Relaxed point defects in Ba4HfTi3O12 (I4mm)

Each is one defect in a periodic cell, named by the atoms that it adds and removes. Nearby atoms may have rearranged, and its site needn't be the most stable one. Unless it was free, the lattice is the bulk crystal's, which may come from another functional.

One interstitial H atom (Ba16HHf4O48Ti12, charge +1), loosely relaxed in r2SCAN:
81
Lattice="-8.0614 8.0614 0 8.0614 8.0614 0 0 8.0614 -8.185" pbc="T T T"
Ba -6.02 14.124 -8.158
Ba -1.99 14.089 -8.164
Ba 2.017 14.096 -8.159
Ba 6.048 14.111 -8.159
O -0.014 16.098 -8.177
O 8.039 16.105 -8.184
Ba -1.994 18.123 -8.159
Ba 2.034 18.119 -8.152
O -4.037 12.101 -8.087
O -0.011 12.093 -8.118
O 4.005 12.099 -8.083
O -4.019 16.122 -8.055
O 4.003 16.118 -8.053
Ba -5.916 18.082 -8.117
Ba 5.944 18.075 -8.128
O -0.007 20.145 -8.133
Ti -4.005 16.028 -6.193
Ti 4.019 16.028 -6.192
Ti 0.093 20.159 -6.206
O -2.085 8.082 -6.072
Hf 0.001 8.07 -6.101
O 2.063 8.082 -6.077
O -4.06 10.136 -6.072
O -0.027 10.148 -6.129
O 4.03 10.134 -6.068
Ti -3.929 12.017 -6.095
Ti 4.129 12.016 -6.096
O -2.075 12.095 -6.069
O 1.956 12.095 -6.056
O 5.994 12.109 -6.1
O -0.027 14.037 -6.094
O 8.031 14.055 -6.097
O -4.04 14.155 -6.078
O 4.007 14.156 -6.075
O -2.073 16.13 -6.058
Hf 0.002 16.122 -6.093
O 2.052 16.133 -6.056
O -0.029 18.198 -6.094
O 1.943 20.171 -6.105
Ti 0.106 12.086 -5.939
O -0.01 4.024 -4.055
Ba -2.022 6.057 -4.097
Ba -6.014 10.077 -4.076
Ba 6.053 10.078 -4.068
O -4.053 12.107 -4.086
O 4.024 12.107 -4.086
Ba -6.01 14.127 -4.094
O -4.041 8.063 -3.967
O -0.013 8.063 -4.006
O 4.028 8.059 -3.973
Ba -2.009 10.073 -4.049
Ba 2.058 10.06 -4.046
O -0.003 12.072 -4.042
Ba -2.005 14.11 -4.045
Ba 2.044 14.132 -4.034
O -0.019 16.143 -3.974
Ti 0.005 4.156 -2.228
Ti 4.111 8.048 -2.115
Ti -3.927 8.054 -2.11
O -1.962 4.019 -2.014
O 1.942 4.017 -2.01
O -0.015 5.997 -2.036
O -4.064 6.098 -1.971
O 4.008 6.095 -1.972
O -2.063 8.042 -1.994
O 1.961 8.042 -1.994
O -6.113 8.067 -1.974
Ti 0.09 8.144 -2.015
O 5.988 8.055 -1.98
O -4.048 10.016 -1.97
O -0.012 10.011 -1.994
O 4.002 10.017 -1.974
Hf -4.038 12.089 -2.009
O -1.966 12.068 -1.997
O 1.947 12.069 -1.996
Hf 4.042 12.09 -2.008
Ti 0.01 12.182 -1.988
O -0.013 14.03 -1.997
Ti 0.086 16.249 -1.979
O -0.018 2.01 -1.894
H 0.004 3.124 -0.254

One interstitial H atom (Ba16HHf4O48Ti12, charge -1), loosely relaxed in r2SCAN:
81
Lattice="-8.0614 8.0614 0 8.0614 8.0614 0 0 8.0614 -8.185" pbc="T T T"
O -0.018 8.07 -8.166
Ba -2.003 10.079 -8.162
Ba 2.041 14.109 -8.178
O 0.018 16.128 -8.162
O 4.031 16.134 -8.165
Ba -1.977 18.133 -8.153
Ba 2.055 18.13 -8.167
Ba -1.985 22.166 -8.175
Ba 2.034 10.06 -8.15
O -4.031 12.113 -8.105
O -0.004 12.096 -8.062
Ba -6.008 14.112 -8.145
Ba -1.993 14.111 -8.149
O -4.027 20.026 -8.129
O 0.01 20.16 -8.069
O -4.028 16.097 -8.034
O 4.029 13.881 -6.424
Ti 0.096 12.085 -6.208
Ti -4.012 16.163 -6.165
Ti 4.047 16.193 -6.188
Ti 0.084 20.149 -6.214
O 2.056 8.033 -6.061
Hf 0.005 8.058 -6.097
O -4.039 10.106 -6.106
O -0.032 10.122 -6.058
O 1.964 12.043 -6.085
O 6.036 12.038 -6.088
O -6.099 12.092 -6.081
Ti -3.931 12.12 -6.093
O -2.049 12.089 -6.08
Ti 4.133 12.114 -6.141
O -0.002 14.046 -6.057
O 8.039 14.049 -6.06
O -4.035 14.05 -6.067
O -2.05 16.094 -6.058
Hf 0.021 16.118 -6.095
O 2.083 16.093 -6.058
O 5.988 16.101 -6.066
O -4.035 18.042 -6.065
O 0.008 18.18 -6.064
H 4.057 15.045 -5.01
Ba -1.979 6.041 -4.058
Ba -6.022 10.098 -4.064
Ba -1.988 10.1 -4.057
Ba 2.057 10.061 -4.066
Ba 6.058 10.073 -4.069
O -4.031 12.075 -4.083
O 4.033 12.123 -4.107
Ba -6.003 14.103 -4.068
Ba -2 14.1 -4.059
Ba 2.035 14.101 -4.069
O -0.009 4.038 -3.965
O 4.033 8.04 -3.966
O -0.014 8.073 -3.986
O 0.014 12.104 -3.968
O 0.009 16.132 -3.984
O -4.024 8.374 -3.808
Ti 0.014 3.958 -2.116
Ti 0.023 12.016 -2.116
O -0.011 2.065 -1.983
O -1.961 4.055 -1.978
O 1.954 4.053 -1.984
O -4.04 6.122 -2.017
O -0.013 6.099 -1.987
O 4.018 6.097 -1.975
Ti 0.083 7.986 -2.01
O -6.101 8.08 -1.952
Ti -3.925 8.109 -2.042
O 1.955 8.076 -1.997
Ti 4.137 8.062 -2.049
O 6.016 8.075 -1.995
O 4.018 10.048 -2.012
O 0.006 10.136 -1.985
Hf -4.015 12.082 -1.985
O -1.949 12.12 -1.988
O 1.969 12.12 -1.98
Hf 4.046 12.116 -2.018
O 0.008 14.163 -1.989
Ti 0.1 16.05 -2.007
O -2.022 8.088 -1.943
O -4.042 10.06 -1.866

One interstitial Cl atom (Ba16ClHf4O48Ti12, charge -1), relaxed in r2SCAN:
81
Lattice="-8.0614 8.0614 0 8.0614 8.0614 0 0 8.0614 -8.185" pbc="T T T"
O 7.848 16.129 -8.18
O -3.976 12.062 -8.12
O 0.009 12.103 -8.101
O -3.98 20.128 -8.12
O 0.004 20.131 -8.118
Ba 2.039 10.271 -8.034
O -3.877 16.096 -8.037
Ba 2.05 21.954 -8.027
Ti 4.085 16.212 -6.445
Ti 0.082 20.109 -6.254
Hf 0.024 8.047 -6.178
Ti 0.085 12.107 -6.24
Ti 4.186 12.193 -6.15
O 4.073 14.041 -6.21
O 2.126 16.093 -6.167
O 6 16.097 -6.206
Ti -3.989 16.213 -6.162
O 4.06 18.078 -6.239
O 0.008 10.13 -6.084
Ti -3.86 12.128 -6.139
O -2.003 12.058 -6.107
O 1.981 12.095 -6.106
O -3.992 13.985 -6.084
O -0.005 14.034 -6.12
O -5.965 16.09 -6.108
O -2.035 16.09 -6.12
Hf 0.043 16.107 -6.101
O -3.999 18.088 -6.089
O -0.01 18.177 -6.136
O -2.013 20.128 -6.112
O 1.965 20.104 -6.117
O 0.002 22.082 -6.093
Ba -6.023 10.173 -4.214
Ba 2.028 13.976 -4.192
Ba -1.83 5.931 -4.085
Cl -3.773 8.017 -4.056
O 0.031 8.048 -4.059
Ba 2.062 10.043 -4.091
Ba -1.845 10.138 -4.082
O -3.985 11.991 -4.124
O 4.076 12.13 -4.125
Ba -5.99 14.109 -4.099
Ba -1.946 14.135 -4.06
O -4.005 16.095 -4.09
O -0.104 16.125 -4.082
Ba -1.957 18.095 -4.073
O 0.037 3.985 -4.002
O 0.028 12.117 -4
O 2.02 16.115 -2.945
Ti 4.106 8.047 -2.181
Ti 0.069 3.946 -2.14
Ti 0.01 7.957 -2.054
O 2.085 8.065 -2.07
O 5.97 8.06 -2.07
O 4.053 10.053 -2.066
Ti 0.063 12.027 -2.133
O -4.011 14.106 -2.064
O -1.923 4.048 -2.024
O 2.002 4.045 -2.015
O 0.072 6.031 -2.037
O -1.798 8.068 -1.976
O -7.962 10.101 -2.002
O 0.066 10.154 -2.041
Hf -3.991 12.048 -2.044
O -1.931 12.079 -2.024
O 2.002 12.084 -2.015
Hf 4.071 12.109 -2.042
O 0.114 14.172 -2.001
Ti 0.34 16.059 -1.984
O -4.107 6.13 -1.91
O -4.114 9.966 -1.918
Ti -4.491 8.047 -1.746
O -6.106 8.048 -0.808
Ba 2.05 6.067 -0.061
O 4.049 8.038 -0.068
Ba 2.037 10.035 -0.081
Ba 6.119 10.064 -0.086
Ba -1.943 14.119 -0.084
Ba -1.972 6.082 -0.028
O 0.093 8.049 -0.023
Ba -1.965 10.018 -0.04

One interstitial Cl atom (Ba16ClHf4O48Ti12, charge +1), loosely relaxed in r2SCAN:
81
Lattice="-8.0614 8.0614 0 8.0614 8.0614 0 0 8.0614 -8.185" pbc="T T T"
O 0 16.096 -8.154
Ba -2.005 10.138 -8.103
Ba 2.144 10.174 -8.12
O -3.999 12.056 -8.059
O 4.048 12.102 -8.059
Ba -5.885 14.018 -8.114
Ba 6.037 14.034 -8.067
Ba -1.991 14.105 -8.135
Ba 2.033 14.111 -8.14
Cl -7.845 16.09 -8.108
Ba -2.001 18.169 -8.117
Ba 2.039 18.154 -8.129
O 0.025 12.023 -8.026
O -4.056 16.115 -8.009
O 4.062 16.114 -8.049
O 0.023 20.196 -8.031
Ti 0.107 12.074 -6.178
Ti 4.064 16.191 -6.218
Ti 0.117 20.173 -6.18
O -4.007 10.03 -6.065
O 4.026 10.047 -6.059
O -6.06 12.08 -6.067
Ti -3.907 12.146 -6.084
O -2.034 12.065 -6.064
O 1.999 12.08 -6.058
O 6.003 12.094 -6.07
Ti 4.123 12.171 -6.076
O -4.014 14.024 -6.06
O 0 14.036 -6.071
O 4.039 14.058 -6.054
Hf 0.011 16.119 -6.126
O 2.094 16.108 -6.081
Ti -4.05 16.209 -6.145
O 0.001 18.192 -6.072
O -0.005 5.988 -5.959
O -2.036 8.038 -6.006
O 2.059 8.036 -5.965
O -0.004 10.108 -5.953
O -2.064 16.11 -6.027
Hf 0.016 8.055 -5.752
Ba -5.953 10.128 -4.115
Ba 6.07 10.185 -4.136
O -4.007 12.076 -4.06
O 4.039 12.08 -4.063
Ba -1.994 14.044 -4.115
Ba 2.094 14.093 -4.092
O 0.103 16.1 -4.083
O 0.019 4.026 -3.963
Ba -2.019 6.02 -3.998
O 3.833 8.059 -4.014
Ba -2.014 10.129 -4.008
Ba 2.036 10.151 -4.03
Ba -6.011 14.047 -4.038
O -3.979 8.056 -3.927
O 0.016 12.083 -3.95
O -0.012 8.021 -3.822
O -2.321 16.159 -2.689
Ti 0.217 16.247 -2.281
Ti 3.852 8.062 -2.158
Ti 0.034 4.097 -2.105
Ti -3.974 8.065 -2.092
Ti 0.039 12.236 -2.095
O 0.098 14.069 -2.059
O 0.091 18.082 -2.09
O -1.941 3.968 -1.957
O 1.998 4.015 -1.96
O -5.981 8.057 -2.042
Hf -3.994 12.113 -1.987
Hf 4.063 12.061 -1.987
O 0.003 5.951 -1.928
O -4.001 6.078 -1.942
O 4.022 6.109 -1.944
O -2.009 8.048 -1.913
O 1.963 8.039 -1.933
Ti -0.032 8.173 -1.895
O -3.994 10.028 -1.938
O -0.004 10.013 -1.92
O 3.992 10.005 -1.934
O -1.935 12.107 -1.948
O 1.991 12.062 -1.947
O 6.489 8.009 -1.457

One interstitial Cl atom (Ba16ClHf4O48Ti12, charge +3), loosely relaxed in r2SCAN:
81
Lattice="-8.0614 8.0614 0 8.0614 8.0614 0 0 8.0614 -8.185" pbc="T T T"
O 0.041 16.166 -8.171
O -4.03 12.095 -8.068
O 4.017 12.077 -8.071
Ba -1.979 14.14 -8.147
O 4.049 16.153 -8.063
O 0.021 20.181 -8.058
O 0.009 12.069 -8.047
O -4.057 16.135 -8.047
Ti -0.049 12.094 -6.223
Ti -4.022 16.07 -6.224
Ti 4.021 16.322 -6.243
Ti 0.197 20.14 -6.237
Hf 0.007 8.062 -6.112
O -4.002 10.088 -6.101
O -0.041 10.112 -6.081
O 4.018 10.058 -6.093
Ti 3.8 11.863 -6.132
O -6.037 12.118 -6.101
O -2.026 12.11 -6.101
O 1.992 12.078 -6.096
Ti -3.946 12.175 -6.134
O 5.945 12.193 -6.086
Cl 5.781 13.846 -6.099
O 4.13 14.011 -6.099
O -4.012 14.098 -6.098
O 0.006 14.06 -6.084
O -6.011 16.088 -6.086
O -2.063 16.13 -6.088
Hf 0.017 16.136 -6.115
O 2.112 16.096 -6.075
O -0.032 18.235 -6.067
O 7.972 14.03 -6.032
O 5.97 16.038 -6.049
Ba 2.029 6.067 -4.052
Ba -6.002 10.115 -4.08
Ba -1.993 10.084 -4.053
Ba 1.992 10.053 -4.06
Ba 6.08 10.122 -4.062
O -4.029 12.095 -4.117
O 4.016 12.083 -4.114
Ba -1.986 14.136 -4.128
Ba 2.064 14.142 -4.063
O 0.006 8.07 -3.959
O 3.999 8.087 -4.037
O 0.022 12.067 -4.035
O 0.037 16.161 -4.019
O 0.02 4.049 -3.938
O -4.013 8.078 -3.944
Ba -1.883 6.168 -3.501
Ti 4.088 8.113 -2.205
Ti 0.058 12.148 -2.203
Ti 0.068 4.08 -2.093
Ti -3.975 8.119 -2.098
O 6.001 8.144 -2.122
O -1.941 12.07 -2.051
O 0.082 14.066 -2.12
Ti 0.132 16.251 -2.088
O 1.986 4.005 -1.976
O 4.005 6.121 -2.044
O -6.07 8.093 -2.007
O 2.004 8.099 -1.997
Ti 0.139 8.198 -1.976
O -4.061 10.044 -1.971
O 4.004 10.036 -2
O -8.032 10.055 -2.002
O 0.033 10.068 -1.99
Hf -4.019 12.095 -2.029
O 1.975 12.071 -2.005
Hf 4.042 12.098 -2.031
O -1.951 4.01 -1.941
O 0.082 6.004 -1.891
O -4.051 6.112 -1.938
O -2.061 8.145 -1.896
Ba -1.908 14.221 -0.527
Ba -1.981 2.019 -0.038
Ba 2.049 6.078 -0.014
Ba -6.074 10.046 -0.018
Ba -1.978 10.11 -0.01
Ba 2.052 10.115 -0.021
Ba 2.023 14.136 -0.039
O -0.011 16.109 -0.018

One interstitial Cl atom (Ba16ClHf4O48Ti12, charge +5), loosely relaxed in r2SCAN:
81
Lattice="-8.0614 8.0614 0 8.0614 8.0614 0 0 8.0614 -8.185" pbc="T T T"
Ba 2.006 10.048 -8.165
Ba -2.007 10.08 -8.133
O -4.033 12.097 -8.057
O 3.977 12.059 -8.108
Ba -6.026 14.099 -8.137
Ba 2.004 14.096 -8.15
O 4.012 16.152 -8.119
Ba -2.004 18.11 -8.147
Ba 2.061 18.164 -8.147
O 0.024 20.132 -8.111
O -0.02 12.103 -8.028
O -4.016 16.106 -8.042
Ba -2.096 14.001 -7.57
Ti 4.011 16.072 -6.288
Ti 0.098 20.123 -6.278
Ti 4.052 11.972 -6.192
Ti 0.109 12.056 -6.163
O 3.969 14.146 -6.192
Ti -4.064 16.098 -6.171
O -2.089 20.092 -6.2
Hf 0.016 8.073 -6.127
O 2.06 8.098 -6.069
O -4.068 10.085 -6.074
O -0.005 10.131 -6.06
O 3.997 10.098 -6.094
O 1.988 12.071 -6.092
Hf 0.016 16.135 -6.087
O 2.069 16.153 -6.093
O 5.982 16.151 -6.139
O -0.009 18.196 -6.081
O 1.978 20.13 -6.09
O 0.013 22.109 -6.142
Ti -4.032 11.946 -6.044
O -2.097 12.027 -5.983
O 0.011 14.049 -6.001
O -4.097 14.165 -5.991
O -2.072 16.15 -6.022
Ba 5.972 14.014 -4.599
Ba -2.014 10.051 -4.085
Ba 2.069 10.112 -4.104
O -4.09 12.055 -4.074
O 4.042 12.114 -4.098
Ba -6.055 14.088 -4.103
Ba 2.041 14.094 -4.115
Ba -2.02 18.142 -4.108
Ba 2.006 18.118 -4.105
O -0.027 4.028 -3.958
O -4.027 8.039 -3.951
O 0.008 8.07 -3.967
O 4.026 8.09 -3.955
O 0.019 12.084 -3.961
Ba -2.027 14.086 -4.036
O 0.018 16.135 -3.967
Ti 0.048 3.843 -2.129
Ti -4.219 8.105 -2.116
Ti 4.1 8.06 -2.124
Ti 0.01 12.157 -2.123
O -0.016 2.02 -1.999
O 1.929 4.07 -1.975
O -1.929 4.151 -1.951
O -0.152 6.144 -1.976
O 4.038 6.105 -1.989
Cl -1.794 6.271 -1.985
O -1.917 7.908 -1.977
O -6.036 8.042 -2.002
O 2.04 8.073 -1.999
O 6.072 8.051 -2.003
Ti 0.24 8.29 -2.035
O -3.982 9.989 -1.971
O 4.081 10.044 -1.982
O 0.017 10.092 -1.995
Hf -4.021 12.097 -2.016
O -1.954 12.091 -1.993
O 1.986 12.135 -1.989
Hf 4.023 12.075 -2.003
O -0.002 14.121 -2.002
Ti -0.076 16.048 -2.022
O -3.898 6.134 -1.948
O -8.046 8.074 -0.024
O 0.014 8.064 -0.011
Ba -2.006 14.087 -0.028

One interstitial Cl atom (Ba16ClHf4O48Ti12, atomic moments summing to 0.9 μB), loosely relaxed in r2SCAN:
81
Lattice="-8.0614 8.0614 0 8.0614 8.0614 0 0 8.0614 -8.185" pbc="T T T"
O -3.986 12.063 -8.123
O 0.02 12.101 -8.098
O -3.852 16.093 -8.056
O -3.989 20.126 -8.12
O 0.011 20.135 -8.115
Ba 2.038 10.259 -8.048
Ba 2.048 21.966 -8.041
Ti 4.084 16.215 -6.454
Ti 0.085 20.116 -6.25
Hf 0.019 8.047 -6.171
Ti 0.09 12.101 -6.237
O 4.065 14.045 -6.212
O -5.966 16.089 -6.152
O 2.123 16.094 -6.173
O 5.998 16.099 -6.206
O 4.056 18.074 -6.239
O 0.011 10.127 -6.09
Ti -3.872 12.131 -6.139
O -2.007 12.058 -6.11
O 1.986 12.09 -6.101
O 6.043 12.07 -6.113
Ti 4.174 12.203 -6.146
O -3.997 13.99 -6.093
O 0.002 14.035 -6.111
O -2.037 16.088 -6.113
Hf 0.047 16.107 -6.112
Ti -3.982 16.212 -6.117
O -4.001 18.071 -6.093
O -0.005 18.177 -6.125
O 1.97 20.107 -6.116
O 0.003 22.086 -6.098
Ba -6.031 10.18 -4.201
Ba 2.013 13.973 -4.174
Ba -1.844 5.937 -4.087
Cl -3.83 8.015 -4.065
O 0.026 8.05 -4.055
Ba 2.055 10.047 -4.091
Ba -1.864 10.133 -4.091
O -3.988 11.994 -4.124
O 4.069 12.129 -4.126
Ba -5.998 14.106 -4.099
Ba -1.956 14.115 -4.073
O -4.007 16.095 -4.1
O -0.083 16.122 -4.073
Ba -1.959 18.113 -4.08
O 0.036 3.995 -4.002
O 0.025 12.108 -3.997
O 1.993 16.125 -2.816
Ti 4.099 8.048 -2.17
Ti 0.063 3.946 -2.139
O 2.097 8.061 -2.075
O 4.064 10.042 -2.071
Ti 0.052 12.007 -2.132
O -3.997 14.118 -2.067
O -2.041 16.122 -2.081
O -1.923 4.049 -2.023
O 2.005 4.04 -2.019
O 0.067 6.045 -2.034
Ti -0.017 7.96 -2.047
O -1.849 8.059 -1.97
O -7.98 10.105 -2.004
O 0.06 10.14 -2.039
Hf -3.989 12.056 -2.042
O -1.928 12.081 -2.02
O 2 12.094 -2.018
Hf 4.073 12.101 -2.042
O 0.087 14.18 -2.005
Ti 0.179 16.05 -1.999
O -4.067 6.13 -1.92
O -4.066 9.964 -1.924
Ti -4.294 8.046 -1.704
O -6.048 8.048 -0.949
Ba -1.943 2.018 -0.072
Ba 2.048 6.062 -0.062
O 4.061 8.042 -0.081
Ba 2.036 10.042 -0.078
Ba -1.951 14.103 -0.064
Ba -1.954 6.049 -0.004
O 0.082 8.052 -0.027
O 7.877 8.065 -0.01
Ba -1.954 10.047 -0.011

One interstitial Cl atom (Ba16ClHf4O48Ti12, charge +2, atomic moments summing to 0.9 μB), loosely relaxed in r2SCAN:
81
Lattice="-8.0614 8.0614 0 8.0614 8.0614 0 0 8.0614 -8.185" pbc="T T T"
O -0.012 16.102 -8.151
Ba -2.016 10.15 -8.082
Ba 2.142 10.167 -8.115
O -4.001 12.056 -8.06
O 4.046 12.098 -8.058
Ba -5.889 14.035 -8.106
Ba -1.988 14.102 -8.131
Ba 2.019 14.092 -8.128
Cl -7.898 16.088 -8.121
O 4.065 16.115 -8.068
Ba -2.002 18.178 -8.105
Ba 2.026 18.178 -8.115
O 0.022 12.017 -8.033
Ba 6.02 14.015 -8.031
O -4.036 16.119 -8.003
O 0.023 20.205 -8.029
Ti 0.103 12.071 -6.19
Ti 4.069 16.195 -6.222
Ti 0.116 20.175 -6.181
O -4.003 10.028 -6.075
O 4.029 10.049 -6.053
O -6.057 12.084 -6.069
O -2.035 12.066 -6.067
O 1.998 12.077 -6.063
O 6.005 12.092 -6.067
Ti -3.922 12.158 -6.088
Ti 4.114 12.166 -6.077
O -4.014 14.029 -6.06
O 0.005 14.033 -6.072
O 4.042 14.054 -6.062
Hf 0.019 16.117 -6.13
O 2.1 16.105 -6.081
Ti -4.042 16.212 -6.143
O 0.013 18.19 -6.069
O -0.006 5.988 -5.952
O -2.034 8.036 -6.014
O 2.058 8.039 -5.979
O -0.007 10.11 -5.952
O -2.058 16.109 -6.006
Hf 0.021 8.056 -5.746
Ba -5.944 10.134 -4.131
Ba 6.093 10.196 -4.149
O -4.003 12.079 -4.06
O 4.044 12.079 -4.061
Ba -1.992 14.041 -4.136
Ba 2.111 14.083 -4.116
O 0.098 16.088 -4.073
O 0.024 4.015 -3.955
Ba -2.016 6.018 -4.005
O 3.806 8.051 -3.986
Ba -2.016 10.137 -4.022
Ba 2.034 10.166 -4.047
Ba -6.02 14.035 -4.048
O -3.956 8.057 -3.937
O 0.015 12.099 -3.937
O -0.007 8.033 -3.814
O -2.359 16.18 -2.64
Ti 0.337 16.212 -2.283
Ti 0.034 4.105 -2.094
Ti -3.927 8.065 -2.109
Ti 3.738 8.053 -2.129
Ti 0.035 12.231 -2.091
O 0.081 18.032 -2.068
O -1.941 3.953 -1.954
O 1.999 4.004 -1.961
O -5.921 8.048 -2.045
Hf -3.993 12.11 -1.986
Hf 4.069 12.065 -1.988
O 0.09 14.111 -2.044
O -0.007 5.948 -1.932
O -3.976 6.075 -1.946
O 4.03 6.124 -1.943
O -1.999 8.048 -1.913
O 1.915 8.039 -1.907
Ti -0.065 8.198 -1.891
O -3.973 10.029 -1.945
O -0.013 10.04 -1.919
O 4.003 9.984 -1.937
O -1.931 12.123 -1.942
O 1.987 12.075 -1.949
O -1.584 16.013 -1.577

One interstitial Cl atom (Ba16ClHf4O48Ti12, charge +4, atomic moments summing to 0.9 μB), loosely relaxed in r2SCAN:
81
Lattice="-8.0614 8.0614 0 8.0614 8.0614 0 0 8.0614 -8.185" pbc="T T T"
Ba -6.053 18.108 -8.165
Ba -2.003 10.078 -8.132
O -4.037 12.094 -8.052
O 3.977 12.058 -8.11
Ba -6.022 14.095 -8.135
Ba 2.006 14.093 -8.15
O 4.014 16.154 -8.122
Ba -2.007 18.108 -8.146
Ba 2.066 18.171 -8.144
O 0.022 20.135 -8.11
O -0.018 12.097 -8.026
O -4.023 16.107 -8.041
Ba -2.102 13.993 -7.568
Ti 4.01 16.067 -6.291
Ti 0.096 20.123 -6.276
Ti 4.054 11.962 -6.191
Ti 0.113 12.055 -6.172
O 3.963 14.151 -6.196
Ti -4.063 16.084 -6.179
O -2.088 20.086 -6.203
Hf 0.015 8.073 -6.122
O 2.057 8.099 -6.065
O -4.076 10.083 -6.074
O -0.004 10.13 -6.055
O 3.992 10.098 -6.094
O 1.988 12.071 -6.092
Hf 0.014 16.133 -6.094
O 2.066 16.152 -6.093
O 5.982 16.153 -6.136
O -0.008 18.195 -6.079
O 1.973 20.131 -6.087
O 0.013 22.111 -6.138
Ti -4.026 11.941 -6.047
O -2.104 12.019 -5.978
O 0.011 14.049 -6.001
O -4.101 14.165 -5.99
O -2.073 16.15 -6.024
Ba 5.961 14.011 -4.607
Ba -2.016 10.052 -4.089
Ba 2.074 10.115 -4.104
O -4.095 12.054 -4.069
O 4.042 12.111 -4.098
Ba -6.051 14.086 -4.102
Ba 2.04 14.09 -4.12
Ba -2.021 18.138 -4.114
Ba 2.004 18.119 -4.108
O -0.025 4.026 -3.96
O -4.033 8.042 -3.952
O 0.014 8.074 -3.966
O 4.027 8.091 -3.952
O 0.017 12.085 -3.956
Ba -2.03 14.085 -4.041
O 0.015 16.134 -3.966
Ti 0.042 3.842 -2.134
Ti -4.221 8.099 -2.124
Ti 4.107 8.063 -2.124
Ti 0.014 12.154 -2.125
O -0.015 2.018 -2
O 1.928 4.069 -1.974
O -3.91 6.135 -1.95
O 4.039 6.103 -1.986
O -0.132 6.15 -1.972
Cl -1.775 6.291 -1.986
O -1.915 7.93 -1.978
O -6.043 8.043 -2.003
O 2.043 8.078 -1.998
O 6.071 8.052 -2.001
Ti 0.243 8.296 -2.033
O -3.983 9.989 -1.97
O 4.083 10.046 -1.981
O 0.02 10.099 -1.993
Hf -4.025 12.096 -2.015
O -1.956 12.092 -1.991
O 1.985 12.138 -1.988
Hf 4.03 12.084 -2.004
O -0.003 14.123 -2
Ti -0.067 16.044 -2.027
O -1.928 4.141 -1.949
O -8.046 8.074 -0.021
O 0.02 8.072 -0.01
Ba -2.006 14.087 -0.024

V in place of one Ti atom (Ba16Hf4O48Ti11V, charge +1), loosely relaxed in r2SCAN:
80
Lattice="-8.0614 8.0614 0 8.0614 8.0614 0 0 8.0614 -8.185" pbc="T T T"
O -0.012 8.092 -8.168
Ba -2.008 10.073 -8.178
Ba -6.033 14.106 -8.165
Ba -2.01 14.112 -8.175
Ba 2.048 14.118 -8.174
O -0.012 16.089 -8.167
Ba -6.017 18.128 -8.177
Ba 2.03 18.141 -8.168
Ba -1.986 22.176 -8.181
O -4.035 12.091 -8.08
O 4.001 12.09 -8.065
O -4.045 16.126 -8.056
O 4.017 16.119 -8.056
O -0.005 20.152 -8.064
O -0.027 12.091 -7.953
V 0.098 12.092 -6.227
Ti -4.022 16.121 -6.211
Ti 4.039 16.127 -6.211
Ti 0.116 20.154 -6.23
O -0.02 6.008 -6.071
O -2.078 8.071 -6.072
Hf -0.001 8.053 -6.099
O 2.049 8.095 -6.074
O -4.052 10.07 -6.083
O 4.013 10.096 -6.08
O -6.092 12.089 -6.084
Ti -3.93 12.095 -6.114
O -2.062 12.089 -6.073
O 1.834 12.089 -6.066
Ti 4.191 12.094 -6.109
O 6.014 12.09 -6.082
O -4.052 14.109 -6.083
O 4.013 14.082 -6.078
O -2.078 16.112 -6.072
Hf -0.001 16.129 -6.099
O 2.048 16.088 -6.073
O -0.02 18.172 -6.071
O -0.054 10.213 -6.045
O -0.056 13.964 -6.047
Ba -2.005 6.068 -4.067
Ba -6.011 10.068 -4.083
Ba -2.008 10.087 -4.059
Ba 2.041 10.079 -4.063
Ba 6.053 10.057 -4.064
O -4.048 12.091 -4.078
O 4.018 12.092 -4.093
Ba -6.013 14.116 -4.086
Ba -2.007 14.097 -4.064
Ba 2.038 14.107 -4.068
O -0.009 4.029 -4.005
O -4.044 8.059 -3.971
O -0.012 8.073 -3.993
O 4.018 8.061 -3.971
O -0.02 12.09 -3.968
O -0.014 16.109 -3.993
Ti 0.007 4.033 -2.191
Ti -3.937 8.063 -2.125
Ti 4.124 8.059 -2.125
Ti 0.009 12.095 -2.126
O -0.014 2.026 -1.991
O -1.963 4.03 -1.979
O 1.936 4.029 -1.964
O -0.014 6.029 -1.988
O -4.059 6.099 -1.971
O 3.999 6.099 -1.967
O -2.07 8.057 -1.987
Ti 0.088 8.067 -2.022
O 1.952 8.056 -1.987
O 5.992 8.061 -1.988
O -4.063 10.021 -1.966
O 4.003 10.021 -1.97
O -0.012 10.065 -1.981
Hf -4.032 12.09 -2.004
O -1.978 12.091 -1.969
O 1.953 12.091 -1.984
Hf 4.034 12.09 -2.009
O -0.013 14.113 -1.981
Ti 0.088 16.124 -2.022
O 1.953 16.124 -1.987
Ba -1.985 10.07 0.001
